Relaxed surfaces of Hg3P2 (R-3m)

Miller indices refer to the conventional cell with roughly a = 7.3 Å, c = 9.0 Å. A slab's termination, or an adsorbate's site, needn't be the most stable one. Unless it was free, the lattice is the bulk crystal's, which may come from another functional.

A (0001) slab (15 Hg and 10 P atoms), relaxed in r2SCAN+rVV10:
25
Lattice="7.0319 0 0 -3.5159 6.0898 0 0 0 29.2714" pbc="T T F"
P 0 0 7.134
Hg 1.748 1.009 8.463
Hg 5.284 1.009 8.463
Hg 3.516 4.072 8.463
P 3.516 2.03 9.77
P 0 4.06 10.142
Hg 0 2.028 11.475
Hg -1.759 5.076 11.475
Hg 1.759 5.076 11.475
P 0 0 12.808
P 3.516 2.03 13.313
Hg 3.516 0 14.636
Hg -1.758 3.045 14.636
Hg 1.758 3.045 14.636
P 0 4.06 15.958
P 0 0 16.463
Hg 1.757 1.014 17.796
Hg 5.275 1.014 17.796
Hg 3.516 4.061 17.796
P 3.516 2.03 19.13
P 0 4.06 19.502
Hg 0 2.018 20.808
Hg -1.768 5.081 20.808
Hg 1.768 5.081 20.808
P 0 0 22.138
